Relaxed structures: Pa-3 PdAs2(111) on R-3m PdCoO2(01-15)

1 cell of PdAs2(111) on 3 of PdCoO2(01-15), with [10-1] along [31-4-1]; the film is strained by −0.6% and −2.5% in the plane and +1.6% along its normal. The learned potential PET-MAD placed the film on the substrate, for up to three pairs of terminations. DFT then relaxed up to 6 Å on each side of the interface, with the rest of the substrate held and the rest of the film rigid, and the same atoms of each slab alone.

The interface (32 As, 18 Co, 36 O and 34 Pd atoms), relaxed in r2SCAN+rVV10:
120
Lattice="-4.2255 -7.1764 0 4.2255 -7.1764 0 0 0 40.32" pbc="T T F"
O -1.41 -9.588 7.295
O 1.407 -9.588 7.295
O -0.002 -2.412 7.295
Co -2.818 -8.421 7.514
Co -0.001 -8.421 7.514
Co 2.816 -8.421 7.514
O -1.409 -7.181 7.542
O 1.408 -7.181 7.542
O -0.001 -0.005 7.542
Pd -1.41 -11.152 8.462
Pd 1.407 -11.152 8.462
Pd -0.002 -3.976 8.462
O -2.817 -8.175 9.325
O 0 -8.175 9.325
O 2.817 -8.175 9.325
Co -0.002 -14.111 9.399
Co -1.41 -6.935 9.399
Co 1.407 -6.935 9.399
O -2.817 -5.682 9.529
O 0 -5.682 9.529
O 2.817 -5.682 9.529
Pd -0.001 -9.823 10.446
Pd -1.409 -2.647 10.446
Pd 1.408 -2.647 10.446
O 0 -13.961 11.303
O -1.408 -6.784 11.303
O 1.409 -6.784 11.303
Co -2.818 -5.547 11.425
Co -0.001 -5.547 11.425
Co 2.816 -5.547 11.425
O 0 -11.47 11.56
O -1.408 -4.293 11.56
O 1.409 -4.293 11.56
Pd -1.409 -8.426 12.432
Pd 1.409 -8.426 12.432
Pd 0 -1.25 12.432
O -2.816 -5.398 13.311
O 0.003 -5.406 13.317
O 2.815 -5.402 13.312
Co -0.003 -11.324 13.435
Co 1.41 -4.152 13.448
Co -1.405 -4.147 13.434
O -1.413 -10.071 13.57
O 1.409 -10.072 13.556
O 0.005 -2.895 13.56
Pd 2.806 -7.059 14.419
Pd -2.81 -7.049 14.423
Pd 0.008 -7.047 14.447
O -0.009 -11.196 15.311
O -1.397 -4.003 15.308
O 1.41 -4.025 15.348
Co 1.411 -9.938 15.447
Co 0.017 -2.735 15.45
Co -1.422 -9.924 15.467
O -0.002 -8.687 15.587
O 2.814 -8.672 15.569
O -2.808 -8.65 15.593
Pd -0.031 -12.891 16.361
Pd -1.382 -5.68 16.377
Pd 1.41 -5.744 16.488
O 1.378 -9.861 17.316
O -1.422 -9.769 17.346
O 0.056 -2.601 17.303
Co 2.778 -8.627 17.538
Co 0.032 -8.548 17.459
Co -2.8 -8.553 17.591
O 1.401 -7.375 17.666
O -1.354 -7.257 17.67
O -0.058 -0.131 17.686
Pd 1.396 -11.781 18.43
Pd -1.359 -11.559 18.418
Pd -0.032 -4.322 18.477
As -0.226 -13.374 19.207
As -1.122 -6.196 19.269
As -1.33 -2.371 19.713
As -2.652 -9.045 19.987
Pd 1.517 -4.199 20.848
Pd -0.57 -7.854 20.929
Pd 3.821 -7.739 21.05
Pd 1.666 -11.231 21.054
As 1.561 -6.612 21.354
As 0.669 -13.091 22.337
As 0.417 -9.597 22.306
As -0.467 -4.209 22.322
As -1.574 -10.776 23.019
As -1.65 -7.189 23.093
As -0.475 -1.91 23.113
As 1.607 -6.607 23.813
Pd -0.524 -12.584 24.459
Pd -2.632 -9.01 24.475
Pd 1.602 -9.008 24.451
Pd -0.499 -5.447 24.477
As 1.603 -11.426 25.013
As -0.508 -8.943 25.812
As -3.751 -7.263 25.83
As 0.614 -3.679 25.829
As 2.729 -8.386 26.617
As -0.517 -6.698 26.64
As 2.59 -4.788 26.619
As 1.599 -11.395 27.436
Pd -0.517 -10.199 27.98
Pd -2.636 -6.646 27.979
Pd 1.606 -6.631 27.987
Pd -0.492 -3.046 27.981
As -2.623 -9.041 28.677
As 3.719 -6.59 29.344
As 0.599 -8.458 29.362
As 0.495 -4.868 29.36
As -0.507 -11.496 30.189
As 2.593 -9.591 30.169
As -1.498 -6.01 30.162
As -2.622 -9.01 31.156
Pd 1.611 -11.437 31.496
Pd 3.567 -7.785 31.5
Pd -0.382 -7.73 31.499
Pd 1.635 -4.393 31.489
As 1.401 -9.149 32.549
As -0.498 -5.203 32.54
As -0.316 -12.711 32.554
As 1.603 -6.641 33.028

The strained slab of Pa-3 PdAs2(111) alone (32 As and 16 Pd atoms), relaxed in r2SCAN+rVV10:
48
Lattice="-4.2255 -7.1764 0 4.2255 -7.1764 0 0 0 26.88" pbc="T T F"
As -1.415 -5.978 6.662
As 0.439 -13.004 6.755
As -0.47 -2.974 6.906
As -2.551 -9.013 7.375
Pd -0.52 -7.759 8.211
Pd 3.851 -7.795 8.161
Pd -2.473 -4.202 8.202
Pd 1.463 -4.121 8.266
As 1.63 -6.598 8.523
As 0.588 -13.166 9.521
As 0.569 -9.598 9.474
As -0.509 -4.118 9.611
As -1.45 -10.688 10.272
As -1.647 -7.191 10.282
As -0.467 -1.825 10.343
As 1.621 -6.614 10.994
Pd -0.528 -12.56 11.677
Pd -2.61 -8.989 11.709
Pd 1.643 -8.998 11.678
Pd -0.498 -5.458 11.698
As 1.617 -11.415 12.239
As -0.493 -8.933 13.038
As -3.736 -7.253 13.056
As 0.628 -3.669 13.056
As 2.744 -8.376 13.844
As 2.605 -4.778 13.846
As -0.502 -6.688 13.866
As 1.614 -11.384 14.663
Pd -0.503 -10.188 15.207
Pd -2.622 -6.636 15.205
Pd 1.62 -6.621 15.214
Pd -0.478 -3.036 15.208
As -2.608 -9.031 15.904
As 0.614 -8.448 16.588
As 3.733 -6.58 16.571
As 0.509 -4.858 16.586
As -0.492 -11.486 17.416
As 2.607 -9.581 17.396
As -1.483 -6 17.389
As -2.607 -9 18.383
Pd 1.625 -11.427 18.722
Pd 3.582 -7.775 18.726
Pd -0.367 -7.72 18.726
Pd 1.65 -4.383 18.716
As -0.301 -12.701 19.78
As 1.416 -9.138 19.776
As -0.484 -5.193 19.767
As 1.617 -6.631 20.254

The interface (32 As, 18 Co, 36 O and 34 Pd atoms), relaxed in r2SCAN+rVV10:
120
Lattice="-4.2255 -7.1764 0 4.2255 -7.1764 0 0 0 40.32" pbc="T T F"
O -1.41 -9.588 7.399
O 1.407 -9.588 7.399
O -0.002 -2.412 7.399
Co -2.818 -8.421 7.617
Co -0.001 -8.421 7.617
Co 2.816 -8.421 7.617
O -1.409 -7.181 7.646
O 1.408 -7.181 7.646
O -0.001 -0.005 7.646
Pd -1.41 -11.152 8.566
Pd 1.407 -11.152 8.566
Pd -0.002 -3.976 8.566
O -2.817 -8.175 9.428
O 0 -8.175 9.428
O 2.817 -8.175 9.428
Co -0.002 -14.111 9.502
Co -1.41 -6.935 9.502
Co 1.407 -6.935 9.502
O -2.817 -5.682 9.632
O 0 -5.682 9.632
O 2.817 -5.682 9.632
Pd -0.001 -9.823 10.549
Pd -1.409 -2.647 10.549
Pd 1.408 -2.647 10.549
O 0 -13.961 11.407
O -1.408 -6.784 11.407
O 1.409 -6.784 11.407
Co -2.818 -5.547 11.528
Co -0.001 -5.547 11.528
Co 2.816 -5.547 11.528
O 0 -11.47 11.664
O -1.408 -4.293 11.664
O 1.409 -4.293 11.664
Pd -1.409 -8.426 12.536
Pd 1.409 -8.426 12.536
Pd 0 -1.25 12.536
O -2.819 -5.396 13.418
O 0 -5.4 13.414
O 2.813 -5.399 13.419
Co -0.005 -11.322 13.543
Co -1.408 -4.141 13.539
Co 1.406 -4.148 13.549
O -1.413 -10.071 13.659
O 1.404 -10.07 13.659
O 0.002 -2.891 13.671
Pd 0.005 -7.053 14.522
Pd -2.824 -7.04 14.539
Pd 2.81 -7.046 14.537
O -0.014 -11.182 15.425
O -1.404 -3.994 15.411
O 1.403 -4.016 15.441
Co -1.425 -9.922 15.548
Co 1.398 -9.922 15.55
Co 0.001 -2.737 15.57
O -2.824 -8.664 15.686
O -0.007 -8.668 15.683
O 2.807 -8.678 15.663
Pd -1.356 -5.683 16.447
Pd -0.025 -12.887 16.509
Pd 1.39 -5.731 16.555
O -1.463 -9.801 17.395
O 1.389 -9.813 17.42
O 0.006 -2.574 17.463
Co -0.005 -8.593 17.592
Co -2.866 -8.485 17.615
Co 2.789 -8.513 17.593
O -1.365 -7.268 17.721
O 1.353 -7.33 17.724
O -0.033 -0.097 17.679
Pd -2.625 -4.508 18.427
Pd -1.486 -11.571 18.544
Pd 0.044 -4.379 18.71
As -1.35 -6.277 19.338
As -0.546 -9.761 19.811
As 2.893 -8.217 19.867
As -3.09 -7.973 20.172
As 2.424 -5.903 20.378
As 1.174 -11.141 20.68
As 0.23 -3.505 21.082
Pd -1.905 -9.454 21.834
Pd 0.266 -5.88 21.763
Pd 0.24 -13.06 21.867
Pd 2.401 -9.454 21.931
As 0.248 -8.256 22.375
As -0.891 -11.292 23.197
As -1.841 -5.864 23.165
As 3.509 -7.696 23.25
As 1.337 -5.252 23.947
As -2.999 -8.864 23.999
As -1.864 -3.6 24.019
As 0.228 -8.276 24.805
Pd 0.24 -10.688 25.356
Pd -1.871 -7.099 25.359
Pd 2.355 -7.102 25.359
Pd 0.242 -3.512 25.357
As 0.243 -13.096 25.908
As -1.868 -10.614 26.707
As -0.746 -5.349 26.725
As -0.885 -1.757 26.725
As 1.369 -10.056 27.512
As -1.877 -8.369 27.535
As 1.23 -6.458 27.515
As 0.238 -13.07 28.331
Pd 0.243 -8.302 28.855
Pd -1.868 -4.712 28.886
Pd 2.346 -4.713 28.886
Pd 0.245 -1.132 28.883
As 0.242 -3.537 29.552
As 2.35 -8.172 30.23
As -0.683 -10.162 30.258
As -0.936 -6.597 30.256
As 1.294 -11.297 31.117
As -2.925 -7.716 31.118
As 2.34 -5.915 31.135
As 0.238 -3.518 32.012
Pd 0.222 -13.097 32.276
Pd -1.805 -9.498 32.316
Pd 2.306 -9.453 32.307
Pd 0.221 -6.001 32.314
As 0.238 -8.347 32.933

The strained slab of Pa-3 PdAs2(111) alone (32 As and 16 Pd atoms), relaxed in r2SCAN+rVV10:
48
Lattice="-4.2255 -7.1764 0 4.2255 -7.1764 0 0 0 26.88" pbc="T T F"
As -1.148 -10.847 6.885
As 3.215 -8.058 6.854
As -1.407 -5.786 6.851
As 1.227 -11.24 7.746
As -2.944 -7.555 7.773
As 2.378 -5.875 7.794
As 0.225 -3.42 8.062
Pd 2.424 -9.344 8.93
Pd 0.107 -5.801 8.942
Pd -1.88 -9.526 8.963
Pd 0.221 -13.005 9.216
As 0.221 -8.244 9.424
As -0.94 -11.242 10.43
As 3.457 -7.709 10.428
As -1.863 -5.749 10.405
As -2.997 -8.849 11.133
As 1.283 -5.199 11.129
As -1.863 -3.462 11.134
As 0.216 -8.219 11.886
Pd 0.214 -10.629 12.517
Pd -1.897 -7.041 12.521
Pd 2.329 -7.043 12.52
Pd 0.216 -3.454 12.519
As 0.217 -13.037 13.07
As -1.894 -10.555 13.868
As -0.772 -5.29 13.886
As -0.911 -1.698 13.886
As 1.343 -9.998 14.674
As -1.903 -8.31 14.697
As 1.204 -6.4 14.676
As 0.212 -13.011 15.493
Pd 0.217 -8.244 16.017
Pd -1.895 -4.654 16.048
Pd 2.32 -4.654 16.047
Pd 0.219 -1.073 16.044
As 0.216 -3.479 16.714
As -0.709 -10.103 17.419
As 2.323 -8.114 17.392
As -0.962 -6.538 17.418
As 1.268 -11.239 18.279
As -2.951 -7.658 18.279
As 2.314 -5.857 18.297
As 0.212 -3.459 19.173
Pd 0.196 -13.039 19.437
Pd -1.831 -9.44 19.477
Pd 2.28 -9.394 19.468
Pd 0.195 -5.943 19.476
As 0.212 -8.289 20.095

The interface (32 As, 18 Co, 36 O and 34 Pd atoms), relaxed in r2SCAN+rVV10:
120
Lattice="-4.2255 -7.1764 0 4.2255 -7.1764 0 0 0 38.4" pbc="T T F"
O -1.41 -9.588 6.612
O 1.407 -9.588 6.612
O -0.002 -2.412 6.612
Co -2.818 -8.421 6.831
Co -0.001 -8.421 6.831
Co 2.816 -8.421 6.831
O -1.409 -7.181 6.859
O 1.408 -7.181 6.859
O -0.001 -0.005 6.859
Pd -1.41 -11.152 7.779
Pd 1.407 -11.152 7.779
Pd -0.002 -3.976 7.779
O -2.817 -8.175 8.642
O 0 -8.175 8.642
O 2.817 -8.175 8.642
Co -0.002 -14.111 8.715
Co -1.41 -6.935 8.715
Co 1.407 -6.935 8.715
O -2.817 -5.682 8.846
O 0 -5.682 8.846
O 2.817 -5.682 8.846
Pd -0.001 -9.823 9.762
Pd -1.409 -2.647 9.762
Pd 1.408 -2.647 9.762
O 0 -13.961 10.62
O -1.408 -6.784 10.62
O 1.409 -6.784 10.62
Co -2.818 -5.547 10.742
Co -0.001 -5.547 10.742
Co 2.816 -5.547 10.742
O 0 -11.47 10.877
O -1.408 -4.293 10.877
O 1.409 -4.293 10.877
Pd -1.409 -8.426 11.749
Pd 1.409 -8.426 11.749
Pd 0 -1.25 11.749
O -2.816 -5.402 12.63
O 0 -5.399 12.629
O 2.818 -5.399 12.629
Co 0.003 -11.325 12.76
Co -1.41 -4.149 12.76
Co 1.409 -4.142 12.752
O -1.405 -10.068 12.882
O 1.409 -10.072 12.89
O -0.002 -2.892 12.88
Pd -2.811 -7.052 13.747
Pd 0.001 -7.046 13.747
Pd 2.816 -7.048 13.743
O 0.003 -11.193 14.648
O -1.41 -4.016 14.649
O 1.409 -3.977 14.631
Co -1.403 -9.923 14.772
Co 1.41 -9.939 14.787
Co -0.002 -2.744 14.771
O -2.813 -8.673 14.905
O 0.01 -8.68 14.898
O 2.809 -8.683 14.888
Pd 0.007 -12.896 15.713
Pd -1.415 -5.716 15.726
Pd 1.407 -5.655 15.674
O -1.382 -9.779 16.662
O 1.413 -9.763 16.697
O -0.023 -2.599 16.655
Co -2.818 -8.552 16.821
Co -0.005 -8.522 16.76
Co 2.826 -8.515 16.756
O -1.395 -7.322 16.925
O 1.41 -7.275 16.883
O -0.011 -0.148 16.903
Pd -0.993 -11.501 17.818
Pd -0.402 -4.341 17.805
Pd -2.805 -5.446 18.086
As 1.42 -5.842 18.225
Pd 1.409 -10.095 18.924
Pd 3.514 -6.772 19.112
Pd -0.715 -6.686 19.123
Pd 1.437 -3 19.193
As -2.813 -7.842 19.576
As 0.376 -11.918 20.22
As -0.749 -3.09 20.252
As 0.427 -8.444 20.371
As -1.643 -10.885 21.168
As 2.395 -7.316 21.179
As -0.684 -5.338 21.169
As -2.804 -7.864 22.01
Pd -0.677 -9.045 22.548
Pd -2.796 -5.438 22.503
Pd 1.435 -5.45 22.525
Pd -0.697 -1.872 22.549
As 1.433 -10.221 23.087
As -0.678 -12.683 23.87
As 0.298 -7.194 23.899
As 0.445 -3.617 23.906
As -1.813 -9.669 24.683
As 3.531 -7.758 24.703
As -1.674 -6.071 24.681
As 1.422 -10.239 25.5
Pd -2.801 -7.83 26.049
Pd 1.423 -7.831 26.048
Pd -0.688 -11.42 26.051
Pd -0.688 -4.241 26.051
As 1.425 -5.423 26.6
As 0.397 -13.219 27.444
As -0.709 -7.843 27.423
As 0.363 -2.414 27.449
As -0.726 -10.12 28.176
As 2.592 -8.447 28.155
As -1.826 -4.917 28.152
As 1.422 -5.44 29.082
Pd 1.419 -10.213 29.359
Pd 3.51 -6.715 29.645
Pd -0.758 -6.556 29.633
Pd 1.516 -3.007 29.653
As -2.799 -7.794 30.409
As 0.346 -11.917 30.837
As 0.429 -8.447 30.834
As -0.76 -3.086 30.825
As 2.731 -8.063 31.748
As -1.152 -10.135 31.776
As -1.604 -5.26 31.753

The strained slab of Pa-3 PdAs2(111) alone (32 As and 16 Pd atoms), relaxed in r2SCAN+rVV10:
48
Lattice="-4.2255 -7.1764 0 4.2255 -7.1764 0 0 0 26.88" pbc="T T F"
As 1.425 -5.476 6.814
Pd 1.467 -10.25 7.443
Pd -0.652 -6.591 7.466
Pd 3.467 -6.646 7.481
Pd 1.413 -3.123 7.463
As -2.809 -7.835 7.76
As 0.365 -12.026 8.611
As 0.388 -8.435 8.589
As -0.683 -3.04 8.628
As -1.617 -10.914 9.477
As 2.313 -7.283 9.498
As -0.655 -5.282 9.514
As -2.787 -7.833 10.193
Pd -0.676 -8.997 10.824
Pd -2.8 -5.423 10.83
Pd -0.674 -1.827 10.84
Pd 1.423 -5.417 10.88
As 1.438 -10.186 11.394
As -0.677 -12.659 12.203
As 0.296 -7.171 12.229
As 0.455 -3.574 12.239
As -1.803 -9.64 12.997
As 3.541 -7.73 13.017
As -1.664 -6.042 12.994
As 1.432 -10.21 13.814
Pd -0.678 -11.391 14.365
Pd -2.791 -7.802 14.363
Pd 1.432 -7.802 14.361
Pd -0.679 -4.212 14.365
As 1.435 -5.394 14.914
As -0.699 -7.814 15.737
As 0.407 -13.19 15.758
As 0.373 -2.385 15.762
As -0.717 -10.091 16.49
As 2.602 -8.418 16.468
As -1.816 -4.888 16.466
As 1.432 -5.412 17.396
Pd 1.429 -10.184 17.672
Pd -0.748 -6.528 17.947
Pd 3.519 -6.686 17.958
Pd 1.526 -2.978 17.967
As -2.789 -7.765 18.723
As 0.439 -8.418 19.148
As -0.75 -3.057 19.138
As 0.356 -11.888 19.151
As -1.142 -10.106 20.089
As 2.741 -8.034 20.061
As -1.594 -5.231 20.066
